Relaxed structures: P63/mmc C(0001) on Fm-3m DyH2(111)

9 cells of C(0001) on 4 of DyH2(111), with [1-210] along [10-1]; the film is strained by −0.8% and −0.8% in the plane and +0.3% along its normal. The learned potential PET-MAD placed the film on the substrate, for up to three pairs of terminations. DFT then relaxed up to 6 Å on each side of the interface, with the rest of the substrate held and the rest of the film rigid, and the same atoms of each slab alone.

The interface (C72Dy16H32), relaxed in r2SCAN+rVV10:
120
Lattice="7.309 0 0 -3.6545 6.3298 0 0 0 38.4" pbc="T T F"
H -0.006 2.114 7.361
H 3.648 2.114 7.361
H -1.833 5.279 7.361
H 1.821 5.279 7.361
Dy 1.82 3.162 8.292
Dy 5.474 3.162 8.292
Dy -0.007 6.326 8.292
Dy 3.647 6.326 8.292
H 1.816 1.052 8.972
H 5.47 1.052 8.972
H -0.012 4.217 8.972
H 3.643 4.217 8.972
H 1.819 3.164 10.481
H 5.473 3.164 10.481
H -0.008 6.329 10.481
H 3.646 6.329 10.481
Dy 1.821 1.052 11.26
Dy 5.475 1.052 11.26
Dy -0.007 4.216 11.26
Dy 3.648 4.216 11.26
H -0.008 2.109 12.007
H 3.646 2.109 12.007
H -1.835 5.274 12.007
H 1.819 5.274 12.007
H 1.817 1.056 13.476
H 5.471 1.056 13.476
H -0.011 4.221 13.476
H 3.644 4.221 13.476
Dy -0.007 2.109 14.254
Dy 3.648 2.109 14.255
Dy -1.834 5.274 14.254
Dy 1.82 5.274 14.252
H 3.647 -0.001 14.994
H 7.301 -0.001 14.993
H 1.82 3.165 14.993
H 5.474 3.164 14.995
H -0.007 2.11 16.507
H 3.648 2.11 16.508
H -1.834 5.274 16.508
H 1.82 5.275 16.503
Dy 3.648 -0.001 17.154
Dy 1.819 3.167 17.152
Dy 5.474 3.165 17.153
Dy 3.645 6.329 17.152
H 1.82 1.055 17.963
H 5.475 1.05 17.96
H -0.003 4.222 17.96
H 3.643 4.223 17.959
C 4.23 1.074 20.734
C 6.666 1.075 20.735
C 5.447 1.776 20.738
C 0.575 3.182 20.736
C 3.013 3.183 20.737
C 5.448 3.184 20.737
C -0.642 3.886 20.738
C 1.794 3.886 20.708
C 4.229 3.888 20.74
C -0.643 5.291 20.734
C 1.794 5.293 20.684
C 4.23 5.293 20.737
C 0.575 5.996 20.706
C 3.011 5.997 20.708
C 1.794 1.073 20.782
C 0.576 1.775 20.761
C 3.011 1.776 20.761
C -1.861 5.997 20.761
C 0.61 0.346 24.056
C 3.046 0.346 24.055
C 5.482 0.347 24.053
C 0.609 1.752 24.056
C 3.046 1.753 24.056
C 5.482 1.753 24.055
C -0.609 2.456 24.056
C 1.827 2.456 24.056
C 4.264 2.456 24.056
C -0.608 3.863 24.055
C 1.828 3.862 24.053
C 4.264 3.863 24.055
C -1.827 4.566 24.056
C 0.61 4.566 24.053
C 3.046 4.566 24.053
C -1.826 5.972 24.056
C 0.61 5.973 24.053
C 3.046 5.973 24.053
C -0.595 1.043 27.401
C 1.841 1.043 27.401
C 4.277 1.043 27.401
C 0.623 1.747 27.401
C 3.059 1.747 27.401
C 5.495 1.747 27.401
C -1.813 3.153 27.401
C 0.623 3.153 27.401
C 3.059 3.153 27.401
C -0.595 3.857 27.401
C 1.841 3.857 27.401
C 4.277 3.857 27.401
C -3.032 5.263 27.401
C -0.595 5.263 27.401
C 1.841 5.263 27.401
C -1.813 5.967 27.401
C 0.623 5.967 27.401
C 3.059 5.967 27.401
C 0.619 0.326 30.917
C 3.055 0.326 30.917
C 5.492 0.326 30.917
C 0.619 1.733 30.917
C 3.056 1.733 30.917
C 5.492 1.733 30.917
C -0.599 2.436 30.917
C 1.837 2.436 30.917
C 4.274 2.436 30.917
C -0.599 3.842 30.917
C 1.838 3.842 30.917
C 4.274 3.842 30.917
C -1.817 4.546 30.917
C 0.619 4.546 30.917
C 3.055 4.546 30.917
C -1.817 5.952 30.917
C 0.619 5.952 30.917
C 3.056 5.952 30.917

The strained slab of P63/mmc C(0001) alone (C72), relaxed in r2SCAN+rVV10:
72
Lattice="7.309 0 0 -3.6545 6.3298 0 0 0 24" pbc="T T F"
C 1.781 1.044 6.802
C 4.217 1.044 6.802
C 6.653 1.044 6.802
C 0.562 1.748 6.802
C 2.999 1.748 6.802
C 5.435 1.748 6.803
C 0.562 3.154 6.802
C 2.999 3.154 6.803
C 5.435 3.154 6.802
C -0.656 3.858 6.803
C 1.78 3.858 6.802
C 4.217 3.858 6.802
C -0.656 5.264 6.802
C 1.781 5.264 6.802
C 4.217 5.264 6.802
C -1.874 5.968 6.803
C 0.562 5.968 6.802
C 2.999 5.968 6.803
C 0.581 0.35 10.272
C 3.017 0.35 10.272
C 5.453 0.35 10.272
C 0.581 1.756 10.272
C 3.017 1.757 10.272
C 5.453 1.757 10.272
C -0.638 2.46 10.272
C 1.799 2.46 10.272
C 4.235 2.46 10.272
C -0.638 3.866 10.272
C 1.798 3.867 10.272
C 4.235 3.866 10.272
C -1.856 4.57 10.272
C 0.58 4.57 10.272
C 3.017 4.57 10.272
C -1.856 5.976 10.272
C 0.581 5.977 10.272
C 3.017 5.976 10.272
C 1.824 1.057 13.735
C 4.261 1.057 13.735
C 6.697 1.057 13.735
C 0.606 1.761 13.735
C 3.042 1.761 13.735
C 5.479 1.761 13.735
C 0.606 3.167 13.735
C 3.042 3.167 13.735
C 5.479 3.167 13.735
C -0.612 3.871 13.735
C 1.824 3.871 13.735
C 4.26 3.871 13.735
C -0.612 5.277 13.735
C 1.824 5.277 13.735
C 4.26 5.277 13.735
C -1.831 5.981 13.735
C 0.606 5.981 13.735
C 3.042 5.981 13.735
C 0.602 0.34 17.25
C 3.038 0.34 17.25
C 5.475 0.34 17.25
C 0.602 1.746 17.25
C 3.039 1.746 17.25
C 5.475 1.746 17.25
C -0.616 2.45 17.25
C 1.82 2.45 17.25
C 4.257 2.45 17.25
C -0.616 3.856 17.25
C 1.821 3.856 17.25
C 4.257 3.856 17.25
C -1.834 4.56 17.25
C 0.602 4.56 17.25
C 3.038 4.56 17.25
C -1.834 5.966 17.25
C 0.602 5.966 17.25
C 3.039 5.966 17.25
